Relaxed structures from a DFT study of Ga on Si's site at the 90° Shockley partial in Si (Fd-3m)

They can include metastable forms and reference structures, such as a clean host or a free molecule. Learned potentials proposed many of the starting structures, and made any amorphous part.

The defect in the dipole's cell (GaSi575, charge +1), relaxed in r2SCAN:
576
Lattice="18.8602 -18.9094 0.0129 21.0645 18.9094 -0.0214 0 0 15.3992" pbc="T T T"
Si 19.638 -16.148 0.018
Si 21.831 -15.35 0.019
Si 15.058 -13.001 0.02
Si 21.734 -12.99 0.013
Si 17.281 -12.207 0.016
Si 23.922 -12.162 0.012
Si 10.543 -9.856 0.007
Si 17.258 -9.838 0.013
Si 23.898 -9.819 0.008
Si 19.483 -9.054 0.01
Si 19.518 -6.69 0.011
Si 26.128 -6.697 0.001
Si 8.263 -5.883 0.01
Si 15.068 -5.896 0.005
Si 21.745 -5.902 0.007
Si 28.342 -5.928 0.022
Si 28.387 -3.583 0.032
Si 15.168 -3.53 0.004
Si 21.853 -3.541 0.009
Si 3.685 -2.759 0.02
Si 17.441 -2.757 0.005
Si 24.086 -2.753 0
Si 17.74 -0.406 0.013
Si 1.083 0.396 0.028
Si 19.978 0.397 -0.005
Si 20.263 2.748 0.006
Si 34.027 2.695 0.001
Si 7.342 2.79 0.002
Si 13.748 2.893 0.016
Si 22.512 3.542 0.005
Si 15.956 3.604 0.007
Si 29.369 5.824 0.025
Si 16.02 5.941 0.01
Si 22.624 5.903 0.005
Si 18.231 6.709 0.003
Si 24.868 6.676 0.008
Si 31.612 6.662 0.007
Si 24.899 9.044 0.004
Si 11.645 9.063 -0.009
Si 18.253 9.058 0.006
Si 13.853 9.827 0.025
Si 20.463 9.846 -0.001
Si 27.134 9.826 0.015
Si 20.427 12.205 -0.003
Si 27.108 12.203 0.001
Si 16.025 12.944 -0.01
Si 22.638 12.992 -0.004
Si 22.538 15.354 -0.007
Si 18.111 16.129 -0.013
Si 3.347 -0.399 0.08
Si 7.631 0.427 0.072
Si 29.321 3.422 0.059
Si 13.828 12.161 0.058
Si 30.6 -2.842 0.159
Si 13.351 0.611 0.263
Si 31.141 -0.597 0.674
Si 11.137 0.615 1.254
Si 33.355 -0.586 1.665
Si 11.721 -3.427 1.806
Si 10.58 2.866 1.76
Si 16.31 -16.144 1.94
Si 18.519 -15.351 1.943
Si 18.413 -12.99 1.938
Si 25.023 -12.959 1.922
Si 13.877 -12.244 1.937
Si 20.624 -12.202 1.936
Si 13.899 -9.857 1.929
Si 20.593 -9.842 1.933
Si 27.188 -9.818 1.907
Si 16.132 -9.056 1.938
Si 29.408 -9.093 1.926
Si 9.434 -9.04 1.943
Si 22.802 -9.045 1.934
Si 29.403 -6.772 1.933
Si 16.169 -6.681 1.941
Si 22.832 -6.693 1.932
Si 9.436 -6.637 1.931
Si 18.413 -5.905 1.937
Si 25.047 -5.912 1.925
Si 11.688 -5.826 1.869
Si 25.136 -3.561 1.928
Si 4.836 -3.536 1.949
Si 18.52 -3.54 1.941
Si 33.751 -2.88 1.929
Si 20.769 -2.751 1.93
Si 14.057 -2.702 1.909
Si 21.049 -0.397 1.914
Si 27.6 -0.44 1.884
Si 23.318 0.39 1.863
Si 37.706 0.402 1.913
Si 23.624 2.741 1.919
Si 4.078 2.76 1.934
Si 16.97 2.755 1.937
Ga 32.717 3.373 1.926
Si 19.195 3.544 1.933
Si 25.916 3.488 1.916
Si 6.232 3.607 1.905
Si 12.715 3.728 1.921
Si 32.71 5.821 1.918
Si 19.302 5.902 1.93
Si 25.994 5.867 1.922
Si 12.737 6.036 1.931
Si 14.953 6.738 1.935
Si 21.527 6.694 1.929
Si 8.344 6.768 1.863
Si 28.271 9.027 1.938
Si 14.956 9.067 1.946
Si 21.562 9.057 1.928
Si 17.158 9.847 1.93
Si 23.787 9.843 1.927
Si 17.12 12.193 1.928
Si 23.761 12.21 1.924
Si 19.317 12.985 1.923
Si 25.985 13.006 1.927
Si 19.212 15.338 1.915
Si 21.402 16.143 1.916
Si 21.078 18.503 1.923
Si 31.598 -6.004 2.02
Si 27.349 -2.791 1.957
Si 7.061 -2.707 1.956
Si 14.531 -0.374 2.01
Si 4.48 0.412 1.999
Si 16.748 0.399 1.962
Si 30.362 2.629 2.035
Si 28.256 6.627 1.96
Si 31.577 -3.678 2.089
Si 6.791 -0.342 2.106
Si 29.78 0.341 2.319
Si 11.235 -0.343 3.462
Si 34.27 0.348 3.689
Si 9.473 3.682 3.695
Si 26.09 -9.069 3.839
Si 12.774 -9.032 3.845
Si 12.792 -6.633 3.825
Si 24.073 -2.759 3.849
Si 10.661 -2.65 3.754
Si 24.294 -0.403 3.825
Si 36.568 -0.42 3.788
Si 1.103 0.403 3.846
Si 26.509 0.371 3.776
Si 33.998 2.702 3.845
Si 13.688 2.782 3.827
Si 22.525 3.538 3.845
Si 36.21 3.523 3.849
Si 22.635 5.904 3.849
Si 9.45 6.007 3.765
Si 31.61 6.649 3.845
Si 24.881 6.681 3.844
Si 24.916 9.059 3.847
Si 20.419 12.194 3.849
Si 27.151 12.25 3.847
Si 22.628 12.983 3.847
Si 22.52 15.342 3.841
Si 18.114 16.144 3.839
Si 19.644 -16.145 3.868
Si 21.836 -15.345 3.869
Si 15.052 -13.015 3.85
Si 21.729 -12.992 3.861
Si 17.277 -12.217 3.859
Si 23.925 -12.196 3.857
Si 10.542 -9.864 3.872
Si 23.888 -9.85 3.855
Si 17.258 -9.849 3.857
Si 19.483 -9.062 3.857
Si 19.519 -6.699 3.856
Si 26.093 -6.741 3.85
Si 28.31 -6.038 3.854
Si 15.053 -5.871 3.863
Si 21.743 -5.906 3.855
Si 8.325 -5.804 3.864
Si 28.33 -3.73 3.864
Si 34.815 -3.606 3.879
Si 15.128 -3.493 3.87
Si 21.849 -3.548 3.853
Si 8.312 -3.389 3.854
Si 3.661 -2.768 3.864
Si 17.42 -2.744 3.867
Si 3.334 -0.407 3.87
Si 17.725 -0.393 3.923
Si 13.432 0.424 3.902
Si 19.996 0.395 3.872
Si 20.276 2.749 3.855
Si 26.977 2.702 3.886
Si 7.298 2.892 3.856
Si 15.904 3.552 3.856
Si 29.363 5.817 3.913
Si 15.996 5.906 3.86
Si 18.212 6.686 3.853
Si 11.645 6.773 3.852
Si 18.242 9.039 3.851
Si 11.64 9.093 3.859
Si 13.86 9.818 3.878
Si 20.452 9.835 3.853
Si 27.156 9.857 3.855
Si 13.842 12.142 3.909
Si 16.024 12.959 3.862
Si 30.466 -2.866 4.025
Si 29.307 3.413 3.97
Si 7.704 0.602 4.122
Si 29.905 -0.616 4.525
Si 9.908 0.605 5.122
Si 27.692 -0.614 5.522
Si 10.449 2.849 5.627
Si 11.711 -3.435 5.739
Si 33.416 -0.432 5.709
Si 37.702 0.398 5.704
Si 8.358 6.748 5.715
Si 21.103 18.51 5.745
Si 16.311 -16.148 5.786
Si 18.52 -15.358 5.797
Si 18.407 -12.996 5.787
Si 25.021 -12.945 5.795
Si 13.934 -12.212 5.779
Si 20.618 -12.209 5.787
Si 20.585 -9.851 5.785
Si 13.911 -9.834 5.768
Si 27.194 -9.828 5.76
Si 16.145 -9.051 5.78
Si 22.794 -9.061 5.779
Si 29.402 -9.065 5.794
Si 9.429 -9.039 5.793
Si 16.178 -6.682 5.778
Si 22.816 -6.712 5.782
Si 29.398 -6.742 5.802
Si 9.434 -6.641 5.789
Si 31.605 -5.999 5.843
Si 18.422 -5.907 5.78
Si 25.027 -5.943 5.775
Si 11.682 -5.832 5.763
Si 4.821 -3.552 5.781
Si 25.089 -3.607 5.778
Si 18.532 -3.546 5.78
Si 27.298 -2.896 5.769
Si 20.78 -2.752 5.78
Si 33.705 -2.793 5.785
Si 7.032 -2.708 5.771
Si 14.018 -2.696 5.818
Si 21.065 -0.401 5.791
Si 4.32 0.407 5.822
Si 16.589 0.406 5.846
Si 23.302 0.402 5.773
Si 16.957 2.749 5.785
Si 4.08 2.772 5.782
Si 23.597 2.754 5.784
Si 19.191 3.537 5.776
Si 25.866 3.527 5.785
Si 32.874 3.498 5.788
Si 6.24 3.628 5.8
Si 12.662 3.583 5.754
Si 12.705 5.929 5.763
Si 19.3 5.898 5.778
Si 25.977 5.894 5.781
Si 32.778 5.876 5.766
Si 14.919 6.695 5.784
Si 21.528 6.686 5.774
Si 28.234 6.661 5.806
Si 14.94 9.036 5.799
Si 21.562 9.049 5.775
Si 28.262 9.048 5.788
Si 17.149 9.816 5.777
Si 23.787 9.832 5.773
Si 17.123 12.16 5.773
Si 23.756 12.199 5.769
Si 19.312 12.985 5.773
Si 25.978 12.991 5.771
Si 19.215 15.344 5.766
Si 21.408 16.146 5.767
Si 31.577 -3.677 5.897
Si 6.528 -0.374 5.883
Si 14.267 -0.335 5.947
Si 30.637 2.684 5.878
Si 31.232 0.374 6.169
Si 9.815 -0.375 7.309
Si 26.779 0.333 7.538
Si 10.411 -2.682 7.596
Si 24.456 -0.408 7.64
Si 34.515 0.375 7.599
Si 9.469 3.675 7.586
Si 9.442 5.998 7.642
Si 19.647 -16.148 7.721
Si 21.838 -15.349 7.721
Si 15.064 -12.997 7.711
Si 21.735 -12.989 7.712
Si 17.287 -12.205 7.714
Si 23.923 -12.162 7.711
Si 10.548 -9.866 7.715
Si 17.258 -9.837 7.711
Si 23.898 -9.818 7.708
Si 12.783 -9.055 7.696
Si 19.484 -9.054 7.71
Si 26.107 -9.037 7.685
Si 12.813 -6.669 7.674
Si 19.518 -6.69 7.711
Si 26.129 -6.697 7.7
Si 8.262 -5.881 7.712
Si 15.068 -5.898 7.705
Si 21.746 -5.902 7.707
Si 28.342 -5.929 7.722
Si 28.386 -3.584 7.731
Si 34.806 -3.632 7.685
Si 8.186 -3.508 7.699
Si 15.168 -3.531 7.705
Si 21.854 -3.54 7.709
Si 3.685 -2.759 7.72
Si 17.44 -2.758 7.705
Si 24.089 -2.752 7.701
Si 17.739 -0.407 7.713
Si 36.724 -0.407 7.66
Si 1.086 0.396 7.729
Si 19.977 0.396 7.695
Si 20.261 2.748 7.708
Si 27.028 2.695 7.666
Si 34.008 2.71 7.719
Si 7.343 2.79 7.7
Si 13.747 2.893 7.716
Si 29.339 3.43 7.741
Si 22.509 3.542 7.708
Si 36.225 3.545 7.701
Si 15.955 3.604 7.706
Si 29.364 5.828 7.72
Si 16.019 5.941 7.71
Si 22.623 5.903 7.705
Si 31.612 6.641 7.693
Si 11.648 6.74 7.683
Si 18.23 6.709 7.703
Si 24.867 6.677 7.707
Si 24.898 9.045 7.704
Si 11.645 9.063 7.691
Si 18.253 9.057 7.705
Si 13.853 9.826 7.725
Si 20.462 9.846 7.699
Si 27.133 9.826 7.714
Si 20.427 12.205 7.697
Si 27.108 12.203 7.702
Si 16.026 12.941 7.689
Si 22.638 12.993 7.696
Si 22.538 15.354 7.693
Si 18.107 16.136 7.688
Si 3.349 -0.399 7.78
Si 7.632 0.427 7.771
Si 13.828 12.16 7.757
Si 30.599 -2.849 7.857
Si 13.351 0.611 7.962
Si 31.14 -0.603 8.358
Si 11.136 0.615 8.954
Si 33.345 -0.603 9.362
Si 11.72 -3.427 9.506
Si 10.58 2.866 9.46
Si 16.321 -16.143 9.64
Si 18.528 -15.347 9.643
Si 18.418 -12.987 9.637
Si 25.024 -12.958 9.622
Si 13.894 -12.257 9.637
Si 20.628 -12.199 9.635
Si 13.89 -9.864 9.629
Si 20.595 -9.84 9.632
Si 27.188 -9.818 9.607
Si 16.129 -9.064 9.638
Si 29.408 -9.093 9.626
Si 9.434 -9.043 9.643
Si 22.805 -9.042 9.633
Si 29.402 -6.773 9.633
Si 16.165 -6.687 9.64
Si 22.835 -6.689 9.632
Si 9.437 -6.638 9.63
Si 18.411 -5.908 9.636
Si 25.051 -5.908 9.625
Si 11.688 -5.826 9.569
Si 25.143 -3.554 9.628
Si 4.837 -3.536 9.648
Si 18.519 -3.542 9.64
Si 33.75 -2.893 9.628
Si 20.769 -2.752 9.63
Si 14.056 -2.703 9.608
Si 21.049 -0.398 9.613
Si 27.616 -0.425 9.584
Si 23.32 0.39 9.563
Si 37.709 0.405 9.613
Si 23.625 2.741 9.619
Si 4.084 2.761 9.633
Si 16.968 2.755 9.636
Si 32.735 3.386 9.63
Si 19.192 3.544 9.633
Si 25.919 3.489 9.616
Si 6.236 3.608 9.604
Si 12.715 3.728 9.62
Si 32.717 5.802 9.62
Si 19.302 5.902 9.63
Si 25.994 5.867 9.622
Si 12.736 6.036 9.631
Si 14.953 6.738 9.634
Si 21.526 6.695 9.628
Si 8.345 6.768 9.563
Si 28.27 9.027 9.638
Si 14.956 9.067 9.646
Si 21.561 9.057 9.628
Si 17.158 9.845 9.629
Si 23.786 9.844 9.626
Si 17.121 12.19 9.628
Si 23.761 12.21 9.624
Si 19.315 12.988 9.623
Si 25.985 13.006 9.627
Si 19.21 15.342 9.614
Si 21.401 16.143 9.615
Si 21.081 18.503 9.624
Si 31.597 -6.007 9.72
Si 27.359 -2.783 9.658
Si 7.06 -2.705 9.655
Si 14.53 -0.374 9.71
Si 4.482 0.413 9.699
Si 16.747 0.399 9.661
Si 30.385 2.65 9.732
Si 28.256 6.627 9.66
Si 31.573 -3.681 9.79
Si 6.793 -0.34 9.806
Si 29.813 0.341 10.025
Si 11.235 -0.343 11.161
Si 34.252 0.342 11.378
Si 9.473 3.682 11.396
Si 26.091 -9.068 11.539
Si 12.775 -9.034 11.547
Si 12.792 -6.634 11.524
Si 24.076 -2.758 11.548
Si 10.66 -2.649 11.453
Si 24.298 -0.402 11.523
Si 36.565 -0.412 11.485
Si 1.106 0.404 11.545
Si 26.516 0.372 11.476
Si 33.979 2.709 11.523
Si 13.687 2.782 11.527
Si 22.523 3.538 11.542
Si 36.21 3.53 11.536
Si 22.634 5.904 11.548
Si 9.451 6.007 11.465
Si 24.881 6.682 11.544
Si 24.916 9.059 11.546
Si 20.418 12.194 11.547
Si 27.151 12.25 11.546
Si 22.627 12.983 11.546
Si 22.521 15.342 11.54
Si 18.109 16.148 11.537
Si 19.654 -16.144 11.564
Si 21.842 -15.343 11.566
Si 15.058 -13.011 11.559
Si 21.731 -12.99 11.561
Si 17.283 -12.216 11.56
Si 23.927 -12.194 11.556
Si 10.546 -9.872 11.564
Si 17.259 -9.848 11.558
Si 23.89 -9.849 11.555
Si 19.484 -9.061 11.557
Si 19.52 -6.699 11.556
Si 26.095 -6.739 11.55
Si 28.311 -6.036 11.554
Si 15.052 -5.872 11.563
Si 21.744 -5.905 11.555
Si 8.324 -5.801 11.561
Si 28.332 -3.728 11.565
Si 34.815 -3.611 11.579
Si 15.127 -3.494 11.569
Si 21.85 -3.547 11.552
Si 8.312 -3.387 11.552
Si 3.661 -2.768 11.563
Si 17.42 -2.744 11.566
Si 3.337 -0.407 11.568
Si 17.724 -0.393 11.622
Si 13.431 0.424 11.601
Si 19.995 0.395 11.571
Si 20.274 2.748 11.553
Si 26.99 2.701 11.578
Si 7.299 2.892 11.557
Si 15.903 3.552 11.557
Si 29.358 5.82 11.617
Si 15.996 5.906 11.559
Si 31.611 6.632 11.559
Si 18.212 6.686 11.553
Si 11.645 6.773 11.552
Si 18.242 9.039 11.551
Si 11.64 9.093 11.559
Si 13.86 9.817 11.578
Si 20.451 9.836 11.552
Si 27.155 9.857 11.555
Si 13.842 12.141 11.609
Si 16.024 12.955 11.561
Si 30.467 -2.864 11.727
Si 29.33 3.421 11.685
Si 7.704 0.602 11.822
Si 29.912 -0.612 12.236
Si 9.908 0.605 12.823
Si 27.694 -0.612 13.225
Si 10.449 2.849 13.328
Si 11.711 -3.435 13.438
Si 33.416 -0.435 13.41
Si 37.702 0.397 13.404
Si 8.358 6.748 13.414
Si 21.103 18.51 13.44
Si 16.312 -16.149 13.483
Si 18.52 -15.357 13.484
Si 18.407 -12.996 13.49
Si 25.022 -12.945 13.495
Si 13.935 -12.211 13.486
Si 20.618 -12.209 13.487
Si 20.585 -9.85 13.485
Si 13.911 -9.833 13.471
Si 27.194 -9.828 13.46
Si 16.145 -9.051 13.481
Si 22.794 -9.06 13.479
Si 29.402 -9.064 13.494
Si 9.428 -9.038 13.485
Si 16.179 -6.682 13.478
Si 22.817 -6.712 13.481
Si 29.398 -6.742 13.502
Si 9.433 -6.641 13.481
Si 31.604 -5.999 13.543
Si 18.422 -5.907 13.48
Si 25.028 -5.942 13.475
Si 11.681 -5.832 13.462
Si 4.821 -3.552 13.48
Si 25.091 -3.606 13.478
Si 18.532 -3.546 13.479
Si 27.3 -2.894 13.47
Si 20.78 -2.752 13.478
Si 33.705 -2.795 13.481
Si 7.032 -2.708 13.47
Si 14.018 -2.696 13.517
Si 21.065 -0.4 13.489
Si 4.32 0.407 13.521
Si 16.589 0.406 13.545
Si 23.302 0.402 13.47
Si 16.957 2.749 13.484
Si 4.08 2.772 13.482
Si 23.599 2.754 13.477
Si 19.191 3.537 13.475
Si 25.868 3.526 13.477
Si 32.877 3.499 13.484
Si 6.24 3.629 13.5
Si 12.661 3.583 13.454
Si 12.705 5.928 13.463
Si 19.301 5.898 13.477
Si 25.978 5.893 13.479
Si 32.779 5.877 13.483
Si 14.918 6.695 13.484
Si 21.528 6.686 13.473
Si 28.234 6.661 13.515
Si 14.94 9.036 13.499
Si 21.562 9.049 13.474
Si 28.262 9.048 13.487
Si 17.149 9.816 13.477
Si 23.787 9.831 13.473
Si 17.123 12.16 13.474
Si 23.756 12.199 13.468
Si 19.312 12.985 13.47
Si 25.978 12.991 13.47
Si 19.216 15.344 13.463
Si 21.408 16.145 13.465
Si 31.577 -3.676 13.6
Si 6.528 -0.375 13.583
Si 14.267 -0.335 13.646
Si 30.641 2.686 13.6
Si 31.236 0.376 13.883
Si 9.814 -0.375 15.009
Si 26.772 0.334 15.239
Si 10.411 -2.682 15.296
Si 24.453 -0.409 15.338
Si 34.53 0.371 15.285
Si 9.468 3.674 15.286
Si 9.442 5.998 15.342
Si 12.782 -9.052 15.398
Si 26.107 -9.037 15.385
Si 12.814 -6.668 15.373
Si 34.806 -3.628 15.386
Si 8.187 -3.51 15.398
Si 36.728 -0.418 15.357
Si 27.018 2.697 15.359
Si 36.226 3.537 15.387
Si 11.648 6.74 15.382
